Relaxed structures from a DFT study of an O vacancy near the interface of Al2O3 on GaN(0001)

They can include metastable forms and reference structures, such as a clean host or a free molecule. Learned potentials proposed many of the starting structures, and made any amorphous part.

A periodic cell (Al104Ga150H8N150O157, charge +2), relaxed in HSE06:
569
Lattice="11.037 11.47 0 -11.92 11.47 0 -0.3313 -0.3754 23.6772" pbc="T T T"
N 0.795 10.091 0.039
N -4.042 16.977 0.043
N 2.545 4.013 0.083
N -0.508 4.784 0.142
N -3.604 5.497 0.05
N 6.968 8.561 0.148
N -3.165 13.929 0.126
N 8.313 13.929 0.141
N 2.096 15.467 0.078
N -0.952 16.251 0.126
N 0.362 21.57 0.055
N 0.348 1.692 0.211
N 4.758 6.274 0.184
N -4.518 8.556 0.155
N -7.569 9.369 0.189
N 3.902 9.369 0.173
N -5.375 11.647 0.245
N 6.103 11.647 0.236
N -0.102 13.156 0.2
N 4.311 17.739 0.171
N 1.689 7.066 0.26
N -1.431 7.833 0.303
N -2.323 10.888 0.298
N 9.164 10.884 0.301
N 1.249 18.534 0.257
N -1.863 19.301 0.288
Ga 2.546 10.629 0.738
Ga 4.72 12.949 0.67
Ga -6.748 12.963 0.687
Ga -9.751 13.674 0.713
Ga 1.716 13.66 0.709
Ga -4.548 15.217 0.683
Ga 6.927 15.208 0.691
Ga -0.987 3.009 0.794
Ga 1.243 5.246 0.813
Ga -1.887 6.004 0.816
Ga -4.917 6.753 0.779
Ga 3.486 7.58 0.823
Ga 0.347 8.36 0.84
Ga -5.809 9.835 0.835
Ga 5.669 9.829 0.821
Ga -8.924 10.637 0.755
Ga -0.511 11.337 0.808
Ga -1.436 14.48 0.783
Ga -7.594 15.947 0.766
Ga 3.874 15.944 0.758
Ga 0.792 16.715 0.804
Ga -2.328 17.475 0.806
Ga -5.351 18.228 0.774
Ga 3.043 19.051 0.826
Ga -0.092 19.832 0.84
Ga -0.947 22.813 0.815
Ga -2.794 9.084 0.896
Ga 8.692 9.077 0.889
Ga -3.616 12.206 0.865
Ga 7.865 12.196 0.863
N 2.119 2.207 2.682
N -0.97 2.975 2.737
N 4.313 4.495 2.724
N -4.946 6.788 2.736
N 6.537 6.79 2.733
N -8.931 10.627 2.717
N 2.542 10.626 2.702
N -0.524 11.376 2.748
N -6.73 12.918 2.675
N 4.743 12.916 2.657
N 1.672 13.674 2.675
N -1.414 14.445 2.732
N -4.518 15.204 2.681
N 6.954 15.201 2.68
N 3.868 15.962 2.713
N 0.792 16.735 2.744
N 1.236 5.266 2.752
N -1.863 6.016 2.762
N 3.44 7.567 2.758
N 0.356 8.333 2.773
N -2.756 9.092 2.816
N 8.728 9.089 2.809
N -5.828 9.858 2.77
N 5.649 9.856 2.758
N -3.63 12.165 2.79
N 7.85 12.162 2.785
N -2.3 17.487 2.755
N 3 19.036 2.76
N -0.082 19.804 2.773
N -0.96 22.847 2.753
Ga 2.992 12.407 3.339
Ga -6.273 14.69 3.34
Ga 5.199 14.686 3.334
Ga 0.362 1.699 3.368
Ga 2.556 3.979 3.37
Ga -0.529 4.753 3.393
Ga -3.636 5.501 3.366
Ga 4.768 6.279 3.36
Ga 1.678 7.047 3.397
Ga -1.418 7.806 3.394
Ga -4.523 8.571 3.412
Ga 6.96 8.57 3.403
Ga -7.606 9.36 3.381
Ga 3.871 9.361 3.369
Ga 0.799 10.114 3.403
Ga -2.299 10.886 3.405
Ga 9.184 10.882 3.399
Ga -5.411 11.658 3.377
Ga 6.067 11.655 3.363
Ga -8.483 12.41 3.353
Ga -0.087 13.169 3.364
Ga -3.191 13.959 3.379
Ga 8.288 13.956 3.372
Ga 2.109 15.448 3.363
Ga -0.973 16.223 3.391
Ga -4.073 16.973 3.363
Ga 4.323 17.745 3.362
Ga 1.235 18.516 3.397
Ga -1.856 19.274 3.394
Ga 0.36 21.584 3.409
N 0.351 1.691 5.324
N 2.542 3.981 5.329
N -0.533 4.748 5.344
N -3.632 5.514 5.319
N 4.759 6.291 5.315
N 1.666 7.042 5.344
N -1.416 7.807 5.344
N 6.969 8.586 5.344
N -7.61 9.353 5.334
N 3.864 9.356 5.32
N 0.784 10.105 5.347
N 9.188 10.878 5.345
N -5.405 11.649 5.327
N 6.075 11.65 5.312
N -8.495 12.404 5.314
N 2.98 12.405 5.297
N -0.096 13.162 5.321
N -3.183 13.94 5.336
N 8.297 13.941 5.324
N -6.277 14.694 5.301
N 5.198 14.692 5.294
N 2.098 15.453 5.322
N -0.977 16.219 5.345
N -4.07 16.986 5.316
N 4.316 17.757 5.316
N 1.225 18.511 5.346
N -1.854 19.275 5.343
N -4.517 8.587 5.356
N -2.297 10.88 5.354
N 0.347 21.573 5.353
Ga 4.317 4.501 5.929
Ga 6.531 6.795 5.948
Ga 5.634 9.864 5.947
Ga 7.85 12.149 5.948
Ga 4.741 12.913 5.939
Ga 6.961 15.202 5.948
Ga 3.871 15.967 5.927
Ga -0.086 -0.087 5.991
Ga 2.104 2.199 5.981
Ga -0.97 2.96 5.97
Ga 1.228 5.26 5.986
Ga -1.867 6.021 5.96
Ga -4.952 6.794 5.951
Ga 3.433 7.568 5.952
Ga 0.347 8.319 5.982
Ga -2.736 9.089 5.972
Ga 8.748 9.089 5.97
Ga -5.847 9.87 5.971
Ga -8.932 10.626 5.981
Ga 2.545 10.628 5.968
Ga -0.53 11.384 5.991
Ga -3.637 12.151 5.966
Ga -6.734 12.919 5.954
Ga 1.661 13.669 5.967
Ga -1.414 14.434 5.977
Ga -4.517 15.21 5.957
Ga 0.782 16.731 5.989
Ga -2.31 17.494 5.967
Ga 2.991 19.034 5.957
Ga -0.095 19.788 5.991
N 2.091 2.196 7.947
N -0.967 2.948 7.929
N -4.076 3.729 7.902
N 4.311 4.513 7.876
N -1.872 6.014 7.912
N -4.945 6.811 7.9
N 6.536 6.812 7.893
N -8.052 7.565 7.911
N 3.422 7.577 7.906
N 0.347 8.309 7.939
N -2.722 9.086 7.925
N -5.853 9.881 7.927
N 5.629 9.872 7.893
N -8.944 10.62 7.934
N 2.53 10.629 7.919
N -11.995 11.371 7.948
N -3.641 12.136 7.923
N 7.857 12.138 7.898
N -6.752 12.922 7.904
N 4.724 12.912 7.887
N 1.648 13.669 7.929
N -1.411 14.423 7.941
N -4.518 15.211 7.91
N 3.865 15.976 7.876
N -2.319 17.492 7.92
N -0.094 19.779 7.947
N -3.155 20.557 7.921
N 1.216 5.259 7.959
N -0.521 11.372 7.951
N 0.769 16.733 7.964
Ga -2.742 2.445 8.529
Ga 2.57 3.979 8.535
Ga -3.64 5.52 8.532
Ga -6.714 6.292 8.492
Ga 4.766 6.304 8.487
Ga -4.506 8.613 8.515
Ga 6.979 8.612 8.504
Ga 3.863 9.37 8.534
Ga 6.077 11.663 8.513
Ga -3.195 13.923 8.531
Ga -6.296 14.703 8.512
Ga 5.18 14.69 8.494
Ga 2.116 15.446 8.532
Ga 0.332 1.669 8.621
Ga -0.572 4.736 8.56
Ga 1.676 7.052 8.57
Ga -1.415 7.785 8.563
Ga -7.621 9.351 8.552
Ga -10.692 10.081 8.611
Ga 0.792 10.079 8.6
Ga -2.294 10.877 8.564
Ga 9.192 10.876 8.566
Ga -5.423 11.678 8.57
Ga -8.5 12.394 8.581
Ga 2.969 12.401 8.573
Ga -0.1 13.144 8.611
Ga -1.024 16.221 8.575
Ga -4.085 17 8.556
Ga 1.235 18.526 8.582
Ga -1.856 19.257 8.584
N -6.69 6.301 10.428
N 4.773 6.331 10.414
N 6.993 8.665 10.436
N 6.065 11.705 10.446
N -6.312 14.723 10.447
N 5.164 14.695 10.434
N -2.745 2.452 10.471
N 2.598 3.976 10.499
N -0.598 4.724 10.536
N -3.666 5.519 10.494
N -1.412 7.745 10.522
N -4.495 8.662 10.46
N -7.631 9.348 10.504
N 3.852 9.397 10.481
N -2.274 10.88 10.516
N 9.216 10.885 10.514
N -5.467 11.73 10.535
N -8.533 12.382 10.543
N 2.938 12.407 10.539
N -3.203 13.923 10.469
N 2.136 15.448 10.496
N -4.121 17.006 10.523
N -1.849 19.224 10.544
N 0.311 1.642 10.623
N 1.695 7.021 10.571
N -10.68 10.019 10.578
N 0.805 10.012 10.571
N -0.112 13.117 10.615
N -1.057 16.219 10.553
N 1.264 18.503 10.577
Ga -4.102 3.707 11.009
Ga 1.219 5.203 10.998
Ga -4.95 6.854 11.048
Ga 5.645 9.928 11.034
Ga -4.545 15.193 11.039
Ga 3.912 16.008 11.044
Ga 0.767 16.694 10.996
Ga 2.098 2.206 11.147
Ga 4.367 4.572 11.072
Ga 6.503 6.882 11.073
Ga -7.979 7.559 11.117
Ga 3.49 7.608 11.073
Ga -2.702 9.101 11.071
Ga 8.775 9.114 11.083
Ga -5.859 9.924 11.055
Ga 4.722 12.93 11.103
Ga -1.474 14.405 11.121
Ga -1.032 2.933 11.169
Ga -1.93 5.993 11.202
Ga 0.333 8.226 11.227
Ga -8.947 10.598 11.208
Ga 2.532 10.625 11.225
Ga -0.513 11.284 11.231
Ga -3.654 12.144 11.163
Ga 7.837 12.135 11.155
Ga -6.821 13.012 11.202
Ga 1.655 13.696 11.198
Ga -11.997 11.271 11.283
Ga -2.401 17.498 11.27
Ga -0.105 19.712 11.259
H -3.602 12.079 12.7
H 7.85 12.085 12.697
O 1.056 4.985 12.833
O -4.824 7.33 12.841
O 6.563 7.446 12.829
O 6.814 14.83 12.823
O 0.654 16.539 12.833
O -7.501 7.396 12.932
O 3.887 7.596 12.877
O -2.355 8.926 12.915
O -6.161 9.943 12.883
O 5.395 10.107 12.857
O -4.647 14.838 12.863
O 4.243 16.091 12.923
O -7.144 16.31 12.918
O -2.841 20.462 12.92
O 1.823 2.388 12.981
O -0.222 10.733 13.029
O 4.527 13.064 12.969
O -7.276 13.529 12.986
O 1.35 13.995 13.048
O -2.37 6.064 13.073
O -8.911 10.788 13.104
O 2.563 10.914 13.115
O -1.595 14.508 13.051
O -2.921 17.635 13.129
O -0.691 22.192 13.084
O -1.152 3.07 13.162
O 0.189 7.825 13.188
O -0.194 19.355 13.181
Al -3.262 7.618 13.634
Al -3.792 19.181 13.649
Al -6.127 8.341 13.742
Al 5.115 14.632 13.668
Al 0.562 3.496 13.771
Al 5.294 8.497 13.794
Al 4.25 11.117 13.841
Al -6.32 14.843 13.76
Al -0.045 15.135 13.754
Al -2.884 2.976 13.923
Al 4.067 6.156 13.883
Al 0.862 6.345 13.919
Al -3.252 14.376 13.894
Al 0.421 17.879 13.943
Al -0.84 9.305 13.958
Al -7.333 10.78 13.985
Al 3.635 17.424 13.975
Al -1.359 20.707 14.07
Al -10.354 11.171 14.286
Al 1.101 11.163 14.292
Al -8.922 13.832 14.352
Al 2.19 13.971 14.6
O 2.453 6.196 14.707
O -3.305 12.773 14.715
Al -1.98 5.631 14.787
O 6.977 8.657 14.845
O 8.186 12.855 14.759
O -0.762 16.75 14.784
O 2.021 17.663 14.794
O -0.249 5.202 14.892
O -4.581 8.628 14.852
O 4.29 9.573 14.923
Al -2.611 17.237 14.903
O -7.214 9.285 15.006
O -6.393 11.883 14.983
O 3.563 15.014 15.041
O -7.749 15.071 15.007
O 0.425 0.837 15.114
O -6.185 6.601 15.109
O 5.055 6.955 15.071
O -0.144 12.253 15.09
O 6.092 14.358 15.113
O -2.286 19.128 15.103
O -2.906 4.216 15.219
O -2.205 7.378 15.156
O 0.645 9.614 15.197
O -2.053 10.167 15.161
O 9.43 10.319 15.234
O -8.85 12.21 15.19
O 2.371 12.312 15.247
O -5.232 14.433 15.207
O -2.941 15.5 15.177
O 0.256 21.155 15.246
O 1.482 3.125 15.278
O 4.926 12.017 15.267
Al 9.725 12.049 15.328
Al -1.863 11.917 15.354
O 0.718 14.67 15.373
Al -4.917 12.62 15.562
Al 6.554 12.598 15.565
O -4.424 17.419 15.645
Al -3.518 9.591 15.918
Al 7.97 9.653 15.946
Al 6.504 7.357 16.113
Al -5.188 7.55 16.197
Al -4.461 15.694 16.296
Al 2.483 6.545 16.439
O 7.13 11.059 16.538
Al 3.647 12.228 16.491
Al -7.442 12.323 16.49
Al 0.725 2.034 16.577
Al -4.122 3.568 16.607
Al 4.103 9.21 16.595
O -4.182 11.051 16.554
Al 0.064 13.352 16.596
Al -0.656 16.411 16.577
Al 1.934 17.894 16.558
Al -0.101 5.175 16.715
O 2.64 8.257 16.74
Al -7.561 9.178 16.7
Al -7.607 15.441 16.727
Al 3.939 15.391 16.743
O -1.107 1.597 16.751
O 0.745 6.721 16.758
O -9.009 8.181 16.842
Al 0.89 8.883 16.815
O -1.683 12.816 16.844
O -2.211 17.275 16.925
Al 0.497 20.65 16.903
O -1.767 5.756 16.982
O 0.305 17.748 16.993
Al -2.308 19.059 17.019
Al -2.002 7.507 17.106
O -3.681 8.145 17.071
O 7.974 8.283 17.076
O -5.766 12.86 17.168
O 6.457 13.349 17.203
O 5.34 8.118 17.34
O -8.078 13.846 17.325
O 3.188 5.244 17.385
O -6.324 8.087 17.409
O -0.862 8.845 17.369
O 3.581 13.762 17.413
O -6.014 15.988 17.359
O 5.545 15.967 17.387
O 2.845 16.647 17.427
O -1.156 20.346 17.436
O 0.207 3.652 17.5
O -7.557 10.77 17.455
O 3.93 10.776 17.483
O -0.575 14.918 17.518
O -3.425 15.275 17.775
O -2.852 3.739 17.899
O 1.061 12.7 17.905
O -10.424 12.812 18.043
Al -2.337 13.926 18.03
Al -1.835 2.362 18.107
Al -4.748 11.823 18.064
Al 6.845 11.91 18.07
O 1.452 9.748 18.396
O -9.916 9.862 18.479
Al -2.38 5.288 18.747
Al -2.852 16.817 18.685
O 8.229 12.537 18.842
O -3.435 12.664 18.782
O -1.836 7.146 18.995
Al 5.06 7.713 19.045
Al -8.485 13.826 19.046
O -2.219 18.657 18.974
Al -1.201 9.334 19.069
Al 1.08 11.398 19.098
Al 3.018 13.811 19.135
Al -1.65 20.733 19.128
Al -6.462 7.7 19.151
O -5.582 10.789 19.228
O 5.925 10.904 19.208
Al -10.364 11.47 19.186
Al -6.003 16.13 19.185
O -2.813 10.095 19.32
O -0.646 11.019 19.289
O 1.715 15.087 19.306
Al 5.481 16.151 19.269
O -1.028 22.436 19.325
Al 0.405 3.485 19.375
O 2.223 3.671 19.381
O -0.711 4.953 19.436
Al 2.939 5.352 19.375
O -6.826 6.008 19.424
O 4.659 6.03 19.376
O 1.647 6.641 19.415
O 3.719 8.832 19.414
O 8.711 10.071 19.433
Al -7.396 10.671 19.376
Al 4.106 10.659 19.371
Al -0.135 14.924 19.393
O -1.206 16.406 19.434
Al 2.485 16.768 19.377
O -0.772 2.17 19.52
O -7.772 8.84 19.459
O -1.333 13.632 19.518
O 1.259 18.1 19.477
Al 1.907 8.445 19.629
O -8.517 12.095 19.604
O 2.922 12.051 19.571
O -3.912 5.192 19.733
Al -2.066 11.97 19.688
O -7.024 14.748 19.7
O 4.464 14.75 19.724
O -4.372 16.689 19.703
Al 1.472 19.917 19.668
Al -0.224 6.663 19.838
Al 9.552 11.944 19.8
Al -0.632 18.106 19.792
O -4.992 8.109 19.937
O 6.457 8.175 19.942
Al -4.375 9.701 19.882
Al 7.099 9.757 19.883
O 0.06 8.478 20.056
O -0.334 19.931 20.067
O -10.329 11.212 21.146
O 1.133 11.16 21.097
O 0.58 3.662 21.312
O 3.066 5.171 21.298
O -7.501 10.635 21.331
O 3.974 10.621 21.307
O 0.115 15.107 21.298
O 2.632 16.567 21.287
O 2.012 8.642 21.448
O -2.598 12.087 21.419
O -5.173 13.55 21.381
O 6.338 13.566 21.37
O -9.459 8.666 21.484
O 8.952 12.106 21.485
O 2.968 13.742 21.473
O -8.479 13.773 21.545
O 5.388 16.265 21.54
O -1.146 17.772 21.54
O -2.481 3.854 21.595
O -0.718 6.311 21.563
O -4.234 9.759 21.642
Al -6.639 14.43 21.598
Al 4.856 14.421 21.62
O -2.95 15.328 21.587
O -6.099 16.267 21.55
Al -3.847 5.134 21.691
O -3.461 6.929 21.735
O -6.663 7.644 21.722
O 4.825 7.649 21.741
O 7.226 9.802 21.654
Al -8.749 11.943 21.698
Al 2.696 11.904 21.664
Al -4.304 16.618 21.659
O -3.901 18.417 21.714
O -1.451 9.265 21.757
Al 0.462 9.597 21.77
O -1.868 20.733 21.761
Al 0.039 21.092 21.793
Al 2.272 3.666 21.87
Al -0.839 4.514 21.945
Al -4.849 8.073 21.903
Al 6.628 8.096 21.886
Al -3.56 13.604 21.919
Al 7.944 13.607 21.943
Al 1.802 15.099 21.878
Al -1.305 15.985 21.923
Al 4.494 5.909 22.008
Al -7.829 9.017 22.013
Al 3.644 8.996 21.993
Al 4.038 17.365 21.995
Al -2.28 18.991 22.14
Al -1.855 7.532 22.159
Al -2.713 10.476 22.163
Al 8.775 10.462 22.165
H -0.01 1.294 22.87
H 1.356 6.717 22.919
H -5.67 11.247 22.904
H 5.819 11.237 22.896
H -0.461 12.758 22.859
H 0.91 18.192 22.916
N 2.649 11.987 23.634
N 4.824 14.339 23.648
N -8.816 11.994 23.663
N -6.645 14.347 23.668
